Relaxed structures: amorphous Al53B28Na14Ti5 oxide

A learned potential made each cell by melting and quenching, and DFT then relaxed it at 0 K.

A cell of the glass, with its volume free (Al22B12Na6O58Ti2), relaxed in r2SCAN+rVV10:
100
Lattice="10.5792 0 0 0 10.5792 0 0 0 10.5792" pbc="T T T"
O 4.148 1.339 0.09
Al 7.082 9.031 0.303
B 4.86 4.448 0.446
O 8.745 9.66 0.398
O 1.541 6.886 0.469
O 5.612 5.559 0.591
Al 7.309 5.974 0.556
B 0.19 7.002 0.573
Na 1.349 3.726 0.857
O 3.566 4.42 0.877
O 3.614 9.33 1.082
O 0.982 9.444 1.142
Al 0.893 0.656 1.243
Al 2.222 8.18 1.543
O 10.186 7.324 1.765
Al 9.852 9.189 1.766
O 6.297 8.929 1.924
O 8.013 6.253 2.142
O 1.965 1.656 2.15
Na 4.333 2.38 2.175
O 3.716 7.161 2.187
O 10.057 0.309 2.329
Al 3.408 5.434 2.36
Al 4.621 8.64 2.361
B 8.928 7.082 2.763
O 1.743 5.267 2.862
O 8.66 8.531 2.918
B 9.193 1.075 3.075
O 9.502 2.394 3.225
O 4.588 4.502 3.272
O 1.54 8.08 3.36
Al 7.218 9.588 3.413
O 5.745 0.188 3.65
O 8.158 0.481 3.676
Al 0.933 6.456 3.801
O 3.79 9.505 3.802
Al 2.05 1.574 3.875
B 4.456 0.181 3.963
O 9.701 6.608 4.004
O 3.727 1.278 4.294
B 5.468 4.709 4.269
O 1.183 0.17 4.588
O 1.324 2.986 4.643
Al 2.16 9.197 4.559
Al 10.137 2.926 4.7
O 6.314 3.773 4.792
O 6.917 8.568 4.807
O 5.643 5.965 4.894
Na 6.778 1.562 5.194
O 3.571 7.056 5.196
O 9.608 4.328 5.488
B 4.844 6.857 5.55
O 1.254 5.915 5.559
Al 1.93 4.201 5.828
Ti 9.417 6.003 5.898
O 3.638 3.853 6.022
Al 0.187 0.316 6.117
O 9.713 1.807 6.069
O 1.964 8.73 6.207
O 9.61 9.553 6.323
Al 6.812 4.375 6.388
O 7.735 5.914 6.459
Ti 6.82 8.558 6.525
Al 2.427 7.006 6.599
O 5.345 7.504 6.71
O 7.766 2.957 6.927
B 4.142 4.681 6.997
O 6.372 10.237 6.963
B 9.074 2.63 7.088
O 1.302 3.486 7.265
O 1.318 0.428 7.369
O 5.429 4.59 7.455
O 3.307 5.672 7.48
Na 3.111 1.703 7.566
B 9.443 9.075 7.576
O 9.965 6.233 7.679
O 8.335 8.235 7.826
Al 1.724 9.38 7.97
O 9.754 3.09 8.19
O 1.736 7.5 8.219
B 0.438 3.686 8.274
Al 6.534 0.383 8.539
O 10.3 9.397 8.619
O 5.44 1.748 8.709
O 8.173 0.773 8.895
Al 0.753 6.252 8.901
Na 5.023 6.499 8.884
O 3.15 9.783 8.882
Al 8.585 6.7 8.951
Na 7.666 3.12 9.33
O 0.772 4.534 9.311
Al 9.563 0.117 9.693
O 8.054 5.209 9.733
B 4.97 2.131 9.938
O 5.9 9.913 9.887
O 10.069 6.948 9.999
O 7.277 7.482 10.135
Al 4.108 10.195 10.207
O 0.164 1.182 10.369
O 5.467 3.322 10.46

A cell of the glass, with its volume free (Al22B12Na6O58Ti2), relaxed in r2SCAN+rVV10:
100
Lattice="10.5094 0 0 0 10.5094 0 0 0 10.5094" pbc="T T T"
O 5.528 6.563 0.011
O 7.041 1.909 0.068
O 4.419 0.686 0.164
O 10.5 0.827 0.218
Al 5.284 2.258 0.154
Al 9.854 6.416 0.194
Al 4.4 7.824 0.302
O 2.727 2.289 0.486
O 1.094 6.96 0.541
Al 5.129 5.116 0.749
Al 2.148 3.9 0.802
O 8.958 2.942 1.063
O 3.328 5.192 1.071
B 7.886 2.18 1.188
O 9.286 9.24 1.249
O 9.023 5.693 1.546
O 2.148 10.259 1.612
Al 3.482 1.025 1.802
Al 2.353 6.53 1.833
Ti 0.458 10.466 1.842
O 4.955 2.344 1.898
O 0.928 4.351 1.859
O 3.712 7.724 1.95
Al 9.761 4.119 2.055
O 6.204 4.725 2.161
O 7.506 1.6 2.373
Al 8.915 8.59 2.85
O 4.729 10.378 2.842
Al 7.761 5.418 2.899
O 0.462 1.389 3.033
O 7.667 7.283 3.068
O 2.804 1.83 3.239
Al 5.154 3.608 3.158
O 0.111 8.781 3.283
Al 4.171 8.73 3.373
Ti 6.158 0.956 3.452
O 1.674 6.352 3.457
B 1.547 2.179 3.551
O 8.868 4.211 3.567
O 8.007 9.918 3.572
O 3.853 4.518 3.69
B 6.612 7.11 4.045
Na 9.059 1.946 4.125
Al 2.277 4.815 4.236
O 5.554 7.905 4.162
O 5.789 2.455 4.335
O 1.295 3.316 4.289
Al 1.282 7.917 4.368
O 2.843 8.664 4.429
O 6.826 5.843 4.616
B 7.557 9.703 4.834
O 6.641 0.132 5.219
Na 10.192 4.255 5.526
O 7.96 8.594 5.522
Na 3.691 2.434 5.695
O 2.458 5.264 5.898
O 0.692 7.547 5.953
O 2.085 0.848 6.153
O 9.91 2.034 6.215
O 4.353 0.329 6.425
Al 6.993 5.26 6.395
Na 3.872 7.424 6.371
B 7.244 8.141 6.643
B 3.049 10.453 6.583
O 8.303 4.183 6.793
Al 0.515 0.892 6.883
Al 5.973 0.177 7.005
O 5.539 4.685 7.055
O 7.466 6.857 7.053
Al 8.62 2.538 7.239
B 2.202 5.178 7.208
O 2.695 9.283 7.212
Al 1.04 8.643 7.278
O 6.366 8.948 7.256
O 10.363 9.886 7.283
O 7.297 1.396 7.41
Na 9.675 6.547 7.536
O 0.875 4.809 7.572
O 3.623 2.692 8.143
O 3.132 5.429 8.168
Al 4.451 4.238 8.279
O 0.972 1.444 8.636
O 0.875 7.665 8.766
O 5.795 0.417 8.88
O 9.187 1.848 8.931
B 0.592 4.649 8.918
Al 7.592 0.902 9.143
Al 2.365 2.329 9.227
Na 6.815 7.7 9.156
B 10.357 1.343 9.497
O 10.023 5.216 9.457
O 1.463 3.874 9.658
O 8.186 9.905 9.718
B 1.688 7.545 9.826
O 2.968 7.878 9.879
B 5.18 10.318 9.945
O 5.118 3.871 9.98
O 8.869 7.683 10.047
O 5.444 9.099 10.364
B 8.785 8.982 10.462

A cell of the glass, with its volume free (Al23B11Na6O58Ti2), relaxed in r2SCAN+rVV10:
100
Lattice="10.6526 0 0 0 10.6526 0 0 0 10.6526" pbc="T T T"
O 2.835 2.369 0.008
B 4.852 10.341 0.108
Al 1.628 3.673 0.235
O 0.348 2.411 0.272
Al 9.278 10.509 0.345
Al 4.63 2.467 0.364
O 6.419 2.544 0.503
O 7.185 5.186 0.505
B 7.73 2.265 0.557
O 8.652 7.035 0.624
Al 1.339 1.012 0.947
O 7.999 9.479 1.05
B 8.298 5.675 1.097
O 4.104 5.501 1.2
O 5.406 0.014 1.327
O 8.225 1.211 1.262
O 10.608 10.604 1.444
O 1.649 4.241 1.911
Al 7.018 0.05 1.97
O 4.264 2.816 2.1
Al 8.305 8.052 2.08
O 8.93 5.276 2.197
Na 0.371 6.359 2.422
O 1.736 8.523 2.45
Na 6.154 5.558 2.489
O 2.021 0.847 2.589
Ti 3.243 4.746 2.599
Al 0.325 9.468 2.763
O 6.935 7.527 3.011
O 9.719 8.319 3.01
B 5.138 3.157 3.138
Na 4.333 0.567 3.253
Na 9.948 3.557 3.283
O 6.249 2.447 3.388
O 2.82 6.167 3.635
Al 2.816 7.883 3.572
O 6.882 10.268 3.611
B 1.199 1.125 3.65
O 4.713 4.28 3.801
O 4.443 8.787 4.009
O 0.304 0.086 4.114
Al 6.312 8.724 4.128
O 1.18 2.341 4.19
O 8.773 1.895 4.601
Al 7.183 2.519 4.9
Na 7.972 6.263 4.984
O 2.512 8.471 5.22
B 3.697 9.104 5.198
Al 9.651 0.64 5.345
O 0.359 4.58 5.319
O 7.233 4.102 5.663
O 6.782 8.25 5.72
Al 1.042 3.045 5.781
O 6.134 1.63 6.024
Na 3.244 5.753 6.025
O 4.127 10.009 6.115
B 0.163 5.539 6.294
O 0.228 1.489 6.415
O 2.588 3.389 6.419
O 9.518 5.929 6.541
O 8.802 10.287 6.567
Al 7.321 9.225 7.006
B 3.723 3.248 7.122
O 4.689 4.211 7.058
O 1.205 5.99 7.083
Al 6.436 4.107 7.193
B 3.784 9.451 7.375
B 0.765 0.92 7.553
Ti 5.728 1.302 7.692
O 4.199 8.208 7.658
O 0.515 10.203 7.796
O 3.925 2.065 7.88
O 6.321 10.297 7.965
Al 9.115 5.125 8.05
O 9.917 3.601 8.21
O 2.982 10.154 8.231
Al 9.444 9.994 8.258
O 6.606 2.745 8.425
O 7.375 5.069 8.41
O 8.32 8.557 8.371
O 1.344 1.703 8.454
Al 1.158 6.213 8.831
O 10.018 6.299 9.119
Al 2.925 1.131 9.186
Al 1.393 9.428 9.246
O 2.003 7.765 9.288
O 9.279 0.735 9.398
Al 3.858 7.886 9.353
Al 9.904 2.457 9.494
O 4.489 6.337 9.653
Al 9.128 7.675 9.693
O 1.751 4.947 9.797
Al 6.837 3.989 9.876
O 10.219 9.103 9.871
O 4.627 0.861 9.974
O 4.931 4.077 10.129
O 8.469 3.077 10.392
O 4.497 9.108 10.408
O 1.965 10.643 10.353
B 4.463 5.33 10.504

A cell of the glass, with its volume free (Al22B12Na6O58Ti2), relaxed in r2SCAN+rVV10:
100
Lattice="10.6054 0 0 0 10.6054 0 0 0 10.6054" pbc="T T T"
O 3.363 8.193 0.03
O 9.459 2.608 0.232
Al 6.841 10.164 0.342
Al 8.104 3.682 0.556
Al 3.343 9.81 0.59
Na 5.424 7.402 0.71
O 9.475 7.782 0.716
Al 10.162 6.084 0.936
O 3.958 2.412 0.984
O 2.869 4.574 1.148
O 8.667 5.214 1.151
O 4.92 10.275 1.221
O 0.133 0.951 1.397
Al 5.444 1.329 1.494
O 7.352 8.754 1.501
B 3.446 3.484 1.749
B 8.523 8.029 1.699
O 2.001 10.025 1.676
Al 9.916 2.499 2.023
B 1.199 0.416 2.086
O 0.57 3.728 2.156
O 8.072 2.848 2.265
O 7.098 0.569 2.41
O 0.635 6.375 2.355
O 5.551 6.045 2.599
O 5.755 2.422 2.86
Ti 1.612 4.954 2.882
O 8.754 7.791 2.998
B 7.176 1.946 3.062
O 3.406 3.486 3.11
B 4.398 6.157 3.066
O 1.491 0.982 3.31
Na 7.603 5.49 3.292
Na 2.041 8.319 3.25
Ti 7.818 9.588 3.333
O 3.196 6.328 3.434
O 10.102 2.233 3.886
B 0.737 1.716 4.212
Al 4.623 2.745 4.233
O 9.305 10.165 4.192
O 7.455 1.884 4.433
Na 10.104 6.626 4.365
O 6.707 8.971 4.502
O 1.177 4.91 4.681
O 4.121 1.322 5.063
Al 8.815 2.699 5.102
O 2.444 9.472 5.201
O 8.741 4.429 5.265
O 1.285 1.784 5.423
O 5.238 3.893 5.397
Al 2.633 0.573 5.525
O 8.272 6.705 5.636
B 1.733 5.688 5.681
O 1.266 6.978 5.806
Na 6.202 0.496 5.928
Al 9.381 10.389 5.92
Al 7.41 8.21 5.995
B 8.35 5.43 6.17
O 9.267 1.58 6.44
Al 1.545 8.59 6.383
O 2.635 5.104 6.521
B 5.678 3.705 6.66
O 8.031 9.676 6.65
O 0.207 9.77 6.69
O 6.017 7.668 6.815
O 6.432 2.718 7.163
Na 1.493 2.993 7.296
B 4.971 8.33 7.29
O 2.44 0.623 7.369
O 4.821 9.683 7.415
O 8.096 5.128 7.457
O 5.336 4.758 7.634
Al 3.837 5.674 7.619
O 3.951 7.457 7.686
B 9.269 1.578 7.855
Al 3.918 0.272 8.238
O 1.845 8.699 8.154
Al 1.005 10.39 8.207
O 10.508 1.386 8.478
O 8.196 1.578 8.627
Al 6.846 5.185 8.629
O 4.717 1.79 8.734
O 8.37 8.009 8.892
Al 6.544 2.199 8.951
Al 2.828 7.621 9.127
O 3.012 5.839 9.173
B 7.061 7.909 9.29
O 2.222 3.202 9.444
O 6.473 6.656 9.443
O 6.321 8.993 9.716
O 0.19 9.942 9.711
O 3.031 0.324 9.84
O 6.952 3.817 9.787
Al 3.412 2.09 9.91
Al 9.385 8.934 9.932
Al 2.011 4.77 10.155
O 0.566 5.66 10.239
Al 9.871 0.948 10.268
O 6.416 1.342 10.603
O 8.581 10.366 10.604

A cell of the glass, with its volume free (Al22B12Na6O58Ti2), relaxed in r2SCAN+rVV10:
100
Lattice="10.4275 0 0 0 10.4275 0 0 0 10.4275" pbc="T T T"
O 8.663 8.093 0
O 8.655 2.26 0.085
Al 4.772 1.198 0.173
O 4.5 6.696 0.219
Al 7.465 9.696 0.349
O 2.431 4.597 0.495
O 7.522 5.839 0.666
Al 4.936 8.525 0.657
O 5.749 10.269 0.693
O 6.611 8.065 0.811
B 7.815 7.291 0.886
B 9.409 2.888 1.002
O 0.375 2.773 1.059
O 0.451 8.374 1.465
O 4.151 2.011 1.571
Al 1.149 4.217 1.628
O 0.06 5.628 1.64
O 8.346 10.122 1.831
Na 1.943 0.962 2.007
O 8.76 3.645 1.956
Al 8.682 5.407 2.085
O 8.452 7.255 2.208
O 4.184 8.514 2.24
Al 1.062 6.966 2.281
Al 9.369 8.818 2.345
O 2.783 6.578 2.502
B 3.991 7.247 2.647
B 4.766 2.523 2.695
Na 7.702 1.803 2.839
O 4.655 3.831 2.996
O 1.821 4.244 3.24
Na 5.892 9.744 3.199
O 4.899 6.378 3.256
Al 3.473 4.992 3.409
O 5.524 1.68 3.511
O 7.796 5.269 3.767
O 0.645 6.721 4.041
O 9.901 8.814 4.026
O 1.185 0.954 4.113
Al 6.433 6.389 4.214
O 6.803 8.058 4.442
B 8.522 4.224 4.474
O 9.865 4.34 4.537
B 10.424 7.761 4.682
Al 1.109 4.962 4.774
O 7.86 3.122 4.942
B 1.355 0.029 5.001
O 2.165 9.326 5.029
O 4.383 10.24 5.028
O 2.936 5.442 5.07
Al 4.994 1.423 5.196
B 3.549 9.203 5.194
Na 10.111 2.141 5.399
O 3.772 2.628 5.503
O 3.979 7.966 5.519
O 5.761 5.796 5.802
Al 4.069 6.324 6.03
O 10.29 7.709 6.062
Al 7.203 8.399 6.07
O 1.631 3.464 6.176
O 0.592 0.1 6.291
B 2.751 2.552 6.348
O 6.286 1.429 6.386
O 8.275 9.767 6.395
O 0.702 5.458 6.585
Al 7.434 2.934 6.687
O 7.963 6.953 6.705
Al 9.867 9.266 6.79
O 8.366 4.587 7.03
Al 9.469 6.037 7.082
B 1.52 4.488 7.151
Al 6.858 5.555 7.255
Na 1.865 7.667 7.269
O 6.079 9.052 7.312
O 2.629 1.724 7.397
Al 7.152 0.282 7.489
O 8.413 1.774 7.558
O 6.17 3.824 7.727
Al 1.459 0.513 7.838
O 3.858 6.643 7.763
O 2.567 9.606 8.123
Al 5.129 7.838 8.181
O 2.202 4.558 8.283
O 10.414 8.951 8.421
O 6.309 6.557 8.647
O 9.869 6.329 8.773
O 0.354 1.191 8.946
B 5.586 3.357 8.919
Al 9.078 1.343 9.118
O 7.82 0.005 9.193
O 5.482 2.041 9.229
B 3.359 9.827 9.175
O 4.376 8.884 9.414
Na 2.005 2.655 9.62
Ti 2.994 5.762 9.682
Ti 10.383 7.706 9.722
O 5.148 4.317 9.803
O 1.817 7.065 9.821
O 3.249 0.455 10.03
Al 5.969 5.797 10.214

A cell of the glass, with its volume free (Al22B11Na5O58Ti3), relaxed in r2SCAN+rVV10:
99
Lattice="10.4491 0 0 0 10.4491 0 0 0 10.4491" pbc="T T T"
B 7.852 5.095 0.048
Al 7.236 0.768 0.163
Ti 2.901 5.264 0.324
O 4.223 3.872 0.463
O 10.156 0.601 0.719
O 3.508 8.894 0.857
O 3.034 1.531 1.037
Al 1.616 8.293 0.973
O 7.088 9.701 1.044
Na 10.323 4.72 1.089
Al 5.364 8.941 1.132
O 7.957 4.366 1.222
O 10.319 8.002 1.224
O 2.076 6.574 1.421
Al 6.812 3.081 1.491
B 0.212 0.027 1.818
O 1.488 9.934 1.82
O 7.59 1.561 1.922
O 5.046 0.064 2.078
Al 3.705 2.905 2.061
Al 3.242 10.4 2.238
O 5.756 7.682 2.323
O 2.65 4.275 2.386
Al 6.702 0.187 2.721
O 5.468 3.227 2.688
Al 9.689 7.414 2.699
O 7.991 7.121 2.778
B 6.953 7.99 2.926
O 9.946 0.078 3.033
Al 2.046 5.752 3.077
O 0.146 5.873 3.096
O 3.338 1.607 3.466
Na 5.356 5.759 3.508
O 3.233 9.203 3.551
O 3.244 6.771 3.746
O 7.059 9.168 3.678
Na 9.148 1.878 3.977
B 3.459 8.051 4.149
O 10.131 8.368 4.088
B 9.702 9.652 4.111
O 6.653 1.185 4.351
Al 5.965 2.803 4.359
B 0.033 5.528 4.464
B 3.658 1.587 4.796
O 1.28 5.161 4.901
O 6.903 4.085 4.976
O 9.337 5.642 5.131
O 8.939 10.113 5.147
O 4.422 2.746 5.273
O 4.015 8.104 5.45
Al 7.281 0.063 5.608
O 3.486 0.65 5.717
O 9.365 3.008 5.927
Al 8.334 4.413 5.882
Na 8.846 7.854 6.006
O 3.739 5.319 6.167
O 0.378 1.206 6.272
Al 4.152 9.645 6.308
O 1.333 9.428 6.38
O 5.939 9.655 6.405
Al 1.854 5.186 6.611
Al 4.074 3.717 6.744
B 10.019 2.208 6.799
Al 3.931 6.969 6.842
B 0.668 0.035 6.922
O 7.817 1.006 7.034
O 2.146 6.87 7.164
O 2.428 3.535 7.302
O 7.982 5.209 7.429
O 5.585 6.817 7.5
O 0.395 4.85 7.653
O 10.079 7.378 7.904
Ti 1.138 8.273 7.897
O 3.854 8.757 7.858
O 5.317 3.882 8.005
O 10.14 2.448 8.176
Al 6.348 5.4 8.172
O 7.779 8.293 8.152
Ti 6.164 8.733 8.181
O 0.283 10.217 8.241
B 7.603 0.715 8.311
Al 9.497 5.769 8.274
Al 1.184 3.43 8.576
O 6.463 0.177 8.898
O 3.833 1.79 9.225
O 8.516 0.951 9.364
Al 10.337 1.02 9.45
O 1.528 1.847 9.598
Al 5.01 3.025 9.563
O 3.619 6.365 9.579
Al 3.661 8.171 9.611
O 1.81 8.362 9.618
O 6.654 5.241 9.875
O 5.451 8.353 9.884
O 1.523 4.417 10.013
O 9.015 5.623 9.954
B 2.81 1.678 10.106
Na 8.583 8.23 10.303
O 6.376 2.363 10.39
